Relaxed structures from a DFT study of Te on Si's site at the Frank partial of interstitial type in Si (Fd-3m)

They can include metastable forms and reference structures, such as a clean host or a free molecule. Learned potentials proposed many of the starting structures, and made any amorphous part.

The defect in the dipole's cell (Si623Te), relaxed in r2SCAN:
624
Lattice="20.0514 -20.3168 -0.0005 20.2121 20.3168 -0.0013 0 0 15.3992" pbc="T T T"
Si 25.361 -12.386 0.018
Si 18.645 -9.758 0.02
Si 14.11 -9.167 0.008
Si 20.892 -9.011 0.036
Si 14.128 -6.774 0.043
Si 25.556 6.779 0.032
Si 18.795 9.02 0.033
Si 25.578 9.172 -0.001
Si 21.044 9.768 0.013
Si 14.335 12.404 0.017
Si 25.373 -10.042 0.05
Si 27.658 -9.508 0.09
Si 27.651 -7.125 0.096
Si 20.912 -6.661 0.07
Si 29.915 -6.523 0.101
Si 23.189 -5.974 0.083
Si 16.361 -5.9 0.064
Si 29.92 -4.111 0.129
Si 23.23 -3.6 0.116
Si 16.374 -3.519 0.111
Si 25.514 -2.893 0.131
Si 11.795 -2.813 0.118
Si 18.651 -2.739 0.115
Si 21.026 2.748 0.11
Si 27.875 2.804 0.085
Si 23.305 3.526 0.096
Si 16.445 3.606 0.128
Si 23.322 5.907 0.055
Si 16.49 5.982 0.09
Si 9.775 6.567 0.124
Si 18.769 6.669 0.068
Si 12.038 7.15 0.109
Si 12.034 9.533 0.09
Si 14.319 10.061 0.052
Si 25.477 -0.478 0.201
Si 18.697 -0.366 0.176
Si 20.969 0.376 0.167
Si 14.16 2.897 0.159
Si 9.757 4.17 0.172
Si 27.726 0.267 0.289
Si 14.169 0.475 0.271
Si 11.911 -0.294 0.421
Si 8.308 -1.342 1.478
Si 6.02 -1.138 1.607
Si 5.963 1.124 1.666
Si 33.92 1.165 1.721
Si 22.101 18.347 1.744
Si 19.773 -19.145 1.771
Si 6.388 -4.774 1.844
Si 8.505 -3.639 1.842
Si 35.914 -1.958 1.787
Si 33.825 -1.093 1.767
Si 31.711 1.518 1.818
Si 3.855 1.957 1.753
Si 37.842 1.986 1.767
Si 22.137 16.005 1.841
Si 19.956 19.159 1.768
Si 24.122 -16.059 1.876
Si 17.57 -15.99 1.856
Si 19.764 -15.2 1.867
Si 13.095 -13.178 1.884
Si 26.444 -13.247 1.942
Si 19.758 -12.868 1.905
Si 15.276 -12.217 1.901
Si 21.992 -12.14 1.921
Si 15.274 -9.864 1.931
Si 10.805 -9.579 1.897
Si 17.501 -9.013 1.948
Si 10.853 -7.201 1.891
Si 33.339 -4.733 1.911
Si 35.638 -4.251 1.88
Si 31.212 3.752 1.89
Si 6.365 4.743 1.899
Si 33.336 4.823 1.864
Si 28.832 7.205 1.893
Si 22.192 9.027 1.941
Si 28.885 9.584 1.893
Si 24.421 9.882 1.921
Si 17.706 12.156 1.918
Si 24.431 12.24 1.887
Si 19.941 12.882 1.897
Si 26.614 13.216 1.868
Si 13.252 13.259 1.944
Si 19.942 15.213 1.859
Si 28.738 -10.432 2.018
Si 22.01 -9.804 1.957
Si 24.285 -9.175 1.977
Si 30.994 -7.473 2.016
Si 24.305 -6.811 2.005
Si 17.514 -6.653 1.985
Si 26.587 -6.189 2.024
Si 12.972 -6.033 1.971
Si 19.775 -5.88 1.998
Si 12.962 -3.596 2.033
Si 19.805 -3.517 2.035
Si 22.092 -2.788 2.045
Si 15.22 -2.736 2.043
Si 24.461 2.741 2.026
Si 19.875 3.529 2.032
Si 26.722 3.595 2.01
Si 19.91 5.892 1.996
Si 26.714 6.034 1.957
Si 13.104 6.213 2.037
Si 22.173 6.666 1.976
Si 15.383 6.831 2.012
Si 8.694 7.505 2.034
Si 15.406 9.194 1.978
Si 17.682 9.82 1.955
Si 10.951 10.46 2.014
Si 26.623 -3.779 2.052
Si 28.9 -3.118 2.101
Si 22.115 -0.412 2.094
Si 24.385 0.345 2.126
Si 17.56 0.422 2.108
Si 17.588 2.799 2.055
Si 10.789 3.161 2.131
Si 13.066 3.805 2.074
Si 15.296 -0.34 2.167
Si 28.829 -0.671 2.311
Si 10.875 0.722 2.42
Si 8.831 -0.07 3.34
Si 30.866 0.086 3.399
Si 5.045 -1.93 3.555
Si 32.545 -1.574 3.627
Si 7.16 1.595 3.586
Si 20.777 -18.341 3.705
Si 2.891 -1.16 3.662
Si 36.893 -1.141 3.713
Si 2.86 1.154 3.679
Si 36.918 1.172 3.722
Si 34.793 1.969 3.671
Si 18.968 18.348 3.709
Si 20.838 -15.998 3.789
Si 23.054 -15.259 3.804
Si 16.483 -15.215 3.788
Si 16.441 -12.896 3.824
Si 23.081 -12.945 3.844
Si 18.652 -12.092 3.835
Si 11.951 -10.231 3.826
Si 9.704 -6.547 3.805
Si 5.186 -4.221 3.761
Si 9.726 -4.156 3.79
Si 32.25 -3.864 3.823
Si 7.446 3.883 3.821
Si 29.953 4.193 3.821
Si 34.529 4.25 3.783
Si 29.976 6.575 3.821
Si 32.12 7.724 3.811
Si 25.578 9.172 3.848
Si 27.738 10.24 3.819
Si 21.051 12.109 3.826
Si 27.783 12.605 3.798
Si 23.265 12.915 3.808
Si 16.617 12.957 3.843
Si 23.23 15.237 3.771
Si 16.654 15.27 3.809
Si 18.872 16.007 3.785
Si 25.36 -12.387 3.867
Si 25.372 -10.043 3.9
Si 18.65 -9.752 3.87
Si 27.656 -9.51 3.939
Si 14.112 -9.163 3.86
Si 20.898 -9.004 3.886
Si 27.651 -7.127 3.948
Si 14.128 -6.772 3.894
Si 20.92 -6.654 3.919
Si 23.199 -5.965 3.933
Si 16.362 -5.899 3.914
Si 27.891 2.827 3.947
Si 23.308 3.527 3.945
Si 23.322 5.907 3.904
Si 16.489 5.983 3.939
Si 18.768 6.67 3.917
Si 25.558 6.778 3.881
Si 18.795 9.021 3.883
Si 12.034 9.535 3.937
Si 21.044 9.769 3.862
Si 14.319 10.06 3.902
Si 14.336 12.402 3.87
Si 29.915 -6.541 3.957
Si 29.931 -4.141 3.992
Si 23.24 -3.589 3.966
Si 16.374 -3.518 3.96
Si 25.528 -2.878 3.987
Si 11.794 -2.814 3.967
Si 18.652 -2.738 3.964
Si 18.7 -0.366 4.023
Si 20.975 0.376 4.013
Si 21.028 2.748 3.959
Si 14.159 2.897 4.007
Si 16.444 3.607 3.977
Si 9.757 4.17 4.022
Si 9.775 6.567 3.973
Si 12.038 7.151 3.957
Si 25.524 -0.456 4.078
Si 14.166 0.474 4.118
Si 27.796 0.307 4.204
Si 11.909 -0.295 4.269
Si 8.308 -1.342 5.327
Si 31.407 1.355 5.37
Si 6.022 -1.139 5.457
Si 5.963 1.123 5.517
Si 33.697 1.153 5.497
Si 19.8 -19.148 5.645
Si 35.86 -1.945 5.619
Si 33.753 -1.108 5.551
Si 3.855 1.956 5.606
Si 22.109 18.344 5.602
Si 19.967 19.157 5.631
Si 24.122 -16.06 5.726
Si 17.574 -15.989 5.709
Si 19.766 -15.198 5.719
Si 13.08 -13.205 5.732
Si 15.264 -12.229 5.749
Si 10.803 -9.576 5.75
Si 10.851 -7.198 5.742
Si 6.389 -4.775 5.694
Si 35.629 -4.245 5.727
Si 8.505 -3.64 5.692
Si 37.879 1.987 5.655
Si 31.191 3.654 5.706
Si 6.365 4.743 5.749
Si 33.31 4.786 5.71
Si 28.88 9.592 5.75
Si 24.431 12.24 5.737
Si 19.942 12.88 5.749
Si 26.615 13.216 5.719
Si 19.944 15.211 5.714
Si 22.139 16.003 5.693
Si 26.443 -13.248 5.791
Si 19.76 -12.867 5.757
Si 21.993 -12.139 5.772
Si 15.269 -9.872 5.781
Si 22.01 -9.804 5.808
Si 24.285 -9.177 5.827
Si 17.498 -9.017 5.798
Si 17.513 -6.656 5.834
Si 12.971 -6.033 5.822
Si 19.775 -5.881 5.847
Si 33.332 -4.726 5.751
Si 19.909 5.893 5.844
Si 26.712 6.043 5.813
Si 22.172 6.667 5.825
Si 28.829 7.217 5.754
Si 22.192 9.029 5.79
Si 15.407 9.193 5.829
Si 17.683 9.819 5.806
Si 24.421 9.883 5.77
Si 17.706 12.154 5.771
Si 13.249 13.265 5.791
Si 28.738 -10.433 5.867
Si 30.996 -7.483 5.869
Si 24.304 -6.813 5.856
Si 26.584 -6.193 5.876
Si 26.62 -3.784 5.904
Si 12.961 -3.596 5.883
Si 19.805 -3.517 5.884
Si 22.092 -2.786 5.893
Si 15.219 -2.737 5.892
Si 22.115 -0.41 5.941
Si 24.459 2.747 5.877
Si 17.585 2.8 5.902
Si 19.873 3.53 5.879
Si 26.721 3.606 5.864
Si 13.066 3.805 5.923
Si 13.104 6.213 5.886
Si 15.383 6.83 5.862
Si 8.694 7.503 5.883
Si 10.952 10.453 5.865
Si 28.9 -3.139 5.953
Si 15.291 -0.34 6.014
Si 17.553 0.423 5.951
Si 24.385 0.351 5.978
Si 10.79 3.16 5.981
Si 28.829 -0.698 6.226
Si 10.877 0.721 6.269
Si 8.834 -0.072 7.189
Si 30.858 0.083 7.23
Si 5.053 -1.932 7.407
Si 7.165 1.595 7.435
Si 32.536 -1.58 7.458
Si 2.901 -1.161 7.515
Si 36.851 -1.143 7.545
Si 2.874 1.152 7.539
Si 36.814 1.17 7.534
Si 34.655 1.936 7.453
Si 20.794 -18.341 7.57
Si 20.84 -15.998 7.64
Si 16.468 -15.228 7.636
Si 5.189 -4.223 7.612
Si 9.727 -4.155 7.641
Si 34.511 4.229 7.627
Si 23.233 15.236 7.622
Si 18.864 16.01 7.632
Si 18.938 18.353 7.552
Si 23.055 -15.259 7.655
Si 16.429 -12.906 7.671
Si 23.081 -12.946 7.694
Si 25.36 -12.389 7.717
Si 18.642 -12.099 7.683
Si 11.95 -10.236 7.675
Si 25.37 -10.046 7.75
Si 18.645 -9.758 7.719
Si 14.11 -9.167 7.708
Si 20.893 -9.01 7.735
Si 14.127 -6.775 7.743
Si 9.704 -6.545 7.658
Si 32.244 -3.869 7.672
Si 7.447 3.883 7.67
Si 29.963 4.156 7.652
Si 29.984 6.549 7.663
Si 25.554 6.784 7.733
Si 32.117 7.716 7.657
Si 18.795 9.02 7.733
Si 25.575 9.176 7.7
Si 21.045 9.768 7.713
Si 27.736 10.245 7.675
Si 21.052 12.108 7.677
Si 14.334 12.404 7.717
Si 27.783 12.609 7.652
Si 23.266 12.914 7.66
Si 16.614 12.96 7.692
Si 16.647 15.273 7.654
Si 27.654 -9.515 7.788
Si 27.648 -7.134 7.798
Si 20.914 -6.659 7.769
Si 29.912 -6.553 7.807
Si 23.192 -5.97 7.783
Si 16.36 -5.901 7.762
Si 29.929 -4.157 7.842
Si 23.232 -3.595 7.816
Si 16.372 -3.52 7.809
Si 25.517 -2.885 7.837
Si 11.795 -2.813 7.818
Si 18.647 -2.739 7.811
Si 20.953 0.377 7.849
Si 21.021 2.749 7.806
Si 27.884 2.822 7.8
Si 23.3 3.531 7.794
Si 16.444 3.606 7.826
Si 23.319 5.91 7.754
Si 16.489 5.982 7.789
Si 9.776 6.566 7.823
Si 18.768 6.669 7.768
Si 12.039 7.148 7.807
Si 12.035 9.53 7.788
Si 14.319 10.061 7.751
Si 25.495 -0.463 7.934
Si 18.686 -0.367 7.865
Si 14.159 2.898 7.857
Si 9.758 4.169 7.872
Si 14.167 0.475 7.968
Si 11.911 -0.294 8.12
Si 27.759 0.304 8.066
Si 8.314 -1.342 9.18
Si 31.372 1.329 9.25
Si 6.027 -1.138 9.309
Si 33.728 -1.115 9.393
Si 5.975 1.123 9.37
Si 33.664 1.146 9.354
Si 22.101 18.347 9.445
Si 19.753 -19.147 9.476
Si 6.39 -4.774 9.547
Si 8.507 -3.639 9.544
Si 35.842 -1.944 9.467
Si 3.871 1.957 9.458
Si 37.814 1.98 9.468
Si 22.136 16.004 9.541
Si 19.955 19.158 9.467
Si 24.124 -16.059 9.576
Si 17.564 -15.995 9.554
Si 19.759 -15.203 9.567
Si 13.074 -13.213 9.58
Si 26.444 -13.249 9.641
Si 19.753 -12.873 9.604
Si 15.258 -12.235 9.598
Si 21.987 -12.145 9.621
Si 15.265 -9.877 9.631
Si 10.804 -9.58 9.599
Si 17.493 -9.021 9.647
Si 10.853 -7.201 9.592
Si 33.327 -4.729 9.6
Si 35.624 -4.246 9.576
Si 31.18 3.636 9.561
Si 6.367 4.742 9.599
Si 33.298 4.777 9.556
Si 28.835 7.2 9.597
Si 22.191 9.028 9.641
Si 28.885 9.58 9.597
Si 24.42 9.883 9.623
Si 17.705 12.155 9.618
Si 24.431 12.24 9.588
Si 19.941 12.882 9.598
Si 26.614 13.217 9.572
Si 13.247 13.262 9.64
Si 19.941 15.213 9.56
Si 28.737 -10.437 9.717
Si 22.004 -9.81 9.657
Si 24.279 -9.184 9.676
Si 30.994 -7.492 9.718
Si 24.295 -6.822 9.705
Si 17.508 -6.66 9.683
Si 26.575 -6.206 9.725
Si 12.971 -6.033 9.672
Si 19.768 -5.886 9.696
Si 12.962 -3.596 9.732
Si 19.796 -3.523 9.732
Si 22.079 -2.792 9.741
Si 15.22 -2.737 9.742
Si 24.445 2.744 9.723
Si 19.872 3.529 9.73
Si 26.705 3.606 9.708
Si 19.908 5.892 9.695
Si 26.708 6.041 9.66
Si 13.104 6.213 9.737
Si 22.17 6.667 9.677
Si 15.384 6.831 9.712
Si 8.694 7.501 9.733
Si 15.406 9.194 9.678
Si 17.682 9.82 9.656
Si 10.951 10.447 9.715
Si 26.603 -3.8 9.753
Si 28.88 -3.16 9.792
Si 22.071 -0.416 9.774
Si 24.318 0.348 9.807
Si 17.556 0.422 9.803
Si 17.585 2.799 9.753
Si 10.79 3.161 9.831
Si 13.067 3.805 9.774
Si 15.294 -0.34 9.865
Si 28.767 -0.722 10.056
Si 10.88 0.722 10.12
Si 8.838 -0.072 11.042
Si 30.785 0.027 11.1
Si 5.047 -1.93 11.254
Si 32.509 -1.591 11.303
Si 7.171 1.595 11.289
Si 34.644 1.938 11.297
Si 20.777 -18.343 11.395
Si 2.894 -1.16 11.359
Si 36.86 -1.142 11.381
Si 2.861 1.153 11.375
Si 36.806 1.17 11.384
Si 18.945 18.353 11.395
Si 20.837 -16 11.486
Si 23.052 -15.262 11.503
Si 16.466 -15.229 11.483
Si 16.426 -12.908 11.519
Si 23.078 -12.949 11.543
Si 18.64 -12.102 11.533
Si 11.952 -10.237 11.524
Si 9.705 -6.547 11.507
Si 5.186 -4.22 11.461
Si 9.729 -4.156 11.491
Si 32.235 -3.88 11.523
Si 7.448 3.884 11.521
Si 29.95 4.152 11.504
Si 34.507 4.231 11.47
Si 29.987 6.545 11.515
Si 32.115 7.717 11.507
Si 25.578 9.173 11.55
Si 27.739 10.238 11.522
Si 21.051 12.109 11.526
Si 27.786 12.603 11.5
Si 23.264 12.916 11.509
Si 16.615 12.96 11.541
Si 23.23 15.237 11.47
Si 16.648 15.274 11.501
Si 18.865 16.011 11.481
Si 25.357 -12.392 11.566
Si 25.366 -10.05 11.599
Si 18.641 -9.761 11.569
Si 27.651 -9.522 11.637
Si 14.11 -9.166 11.558
Si 20.889 -9.014 11.585
Si 27.641 -7.143 11.647
Si 14.128 -6.774 11.593
Si 20.908 -6.664 11.618
Si 23.184 -5.978 11.632
Si 16.36 -5.9 11.613
Si 27.863 2.813 11.635
Si 23.299 3.527 11.645
Si 23.32 5.908 11.604
Si 16.489 5.982 11.639
Si 18.768 6.669 11.618
Si 25.554 6.781 11.583
Si 18.795 9.02 11.583
Si 12.034 9.532 11.64
Si 21.044 9.768 11.563
Si 14.319 10.06 11.601
Si 14.335 12.404 11.565
Si 29.906 -6.563 11.653
Si 29.917 -4.171 11.682
Si 23.22 -3.603 11.663
Si 16.372 -3.52 11.66
Si 25.502 -2.895 11.684
Si 11.796 -2.813 11.668
Si 18.648 -2.74 11.663
Si 25.413 -0.475 11.744
Si 18.689 -0.368 11.72
Si 20.957 0.375 11.707
Si 21.022 2.747 11.658
Si 14.16 2.897 11.708
Si 16.445 3.606 11.677
Si 9.759 4.171 11.722
Si 9.776 6.567 11.674
Si 12.039 7.15 11.659
Si 27.625 0.293 11.829
Si 14.17 0.475 11.82
Si 11.912 -0.294 11.971
Si 8.31 -1.343 13.028
Si 31.39 1.366 13.019
Si 6.023 -1.138 13.157
Si 33.763 -1.097 13.192
Si 5.965 1.124 13.215
Si 33.674 1.16 13.22
Si 19.771 -19.147 13.316
Si 35.868 -1.943 13.31
Si 3.857 1.956 13.3
Si 37.84 1.982 13.302
Si 22.101 18.346 13.293
Si 19.956 19.159 13.315
Si 24.122 -16.06 13.425
Si 17.566 -15.994 13.402
Si 19.759 -15.204 13.415
Si 13.076 -13.208 13.429
Si 15.26 -12.232 13.448
Si 10.804 -9.58 13.447
Si 10.853 -7.201 13.441
Si 6.389 -4.774 13.394
Si 33.333 -4.733 13.444
Si 35.628 -4.244 13.423
Si 8.506 -3.64 13.393
Si 31.181 3.659 13.419
Si 6.365 4.743 13.449
Si 33.306 4.782 13.404
Si 28.833 7.195 13.446
Si 28.887 9.577 13.446
Si 24.431 12.24 13.437
Si 19.94 12.882 13.448
Si 26.614 13.216 13.419
Si 19.941 15.214 13.409
Si 22.136 16.005 13.39
Si 26.443 -13.248 13.491
Si 19.753 -12.874 13.453
Si 21.986 -12.148 13.47
Si 15.268 -9.875 13.48
Si 22 -9.815 13.507
Si 24.273 -9.191 13.526
Si 17.495 -9.02 13.497
Si 17.51 -6.658 13.534
Si 12.971 -6.033 13.521
Si 19.77 -5.884 13.547
Si 19.909 5.892 13.545
Si 26.708 6.035 13.509
Si 22.172 6.665 13.526
Si 22.192 9.027 13.49
Si 15.406 9.194 13.528
Si 17.682 9.819 13.505
Si 24.421 9.882 13.471
Si 17.705 12.155 13.467
Si 13.248 13.259 13.49
Si 28.737 -10.434 13.568
Si 30.994 -7.482 13.569
Si 24.284 -6.833 13.553
Si 26.56 -6.222 13.571
Si 26.59 -3.822 13.6
Si 12.962 -3.596 13.583
Si 19.8 -3.521 13.584
Si 28.848 -3.166 13.609
Si 22.085 -2.791 13.594
Si 15.22 -2.736 13.593
Si 22.088 -0.413 13.638
Si 24.448 2.739 13.572
Si 17.587 2.799 13.604
Si 19.874 3.528 13.582
Si 26.712 3.603 13.557
Si 13.067 3.805 13.624
Si 13.104 6.213 13.587
Si 15.384 6.83 13.562
Si 8.694 7.503 13.583
Si 10.951 10.454 13.567
Si 28.57 -0.768 13.708
Si 15.296 -0.34 13.717
Si 24.341 0.345 13.669
Si 17.559 0.422 13.658
Si 10.79 3.161 13.681
Si 10.877 0.722 13.97
Si 8.832 -0.07 14.89
Si 5.046 -1.931 15.103
Si 7.162 1.595 15.135
Si 34.704 1.96 15.139
Si 20.778 -18.341 15.246
Si 32.784 -1.653 15.196
Si 2.893 -1.16 15.208
Si 36.86 -1.137 15.24
Te 30.822 0.062 15.16
Si 2.861 1.154 15.225
Si 36.851 1.177 15.222
Si 18.945 18.355 15.245
Si 20.838 -15.999 15.336
Si 16.475 -15.224 15.334
Si 5.186 -4.221 15.31
Si 9.728 -4.156 15.34
Si 34.516 4.246 15.323
Si 27.785 12.606 15.348
Si 23.23 15.237 15.32
Si 18.866 16.012 15.33
Si 23.054 -15.259 15.353
Si 16.433 -12.902 15.369
Si 23.081 -12.945 15.393
Si 18.645 -12.098 15.382
Si 11.95 -10.238 15.372
Si 9.705 -6.546 15.355
Si 32.255 -3.892 15.379
Si 7.446 3.883 15.37
Si 29.948 4.138 15.362
Si 29.981 6.535 15.364
Si 32.117 7.712 15.359
Si 27.738 10.241 15.368
Si 21.051 12.108 15.375
Si 23.264 12.916 15.358
Si 16.615 12.96 15.389
Si 16.649 15.274 15.351
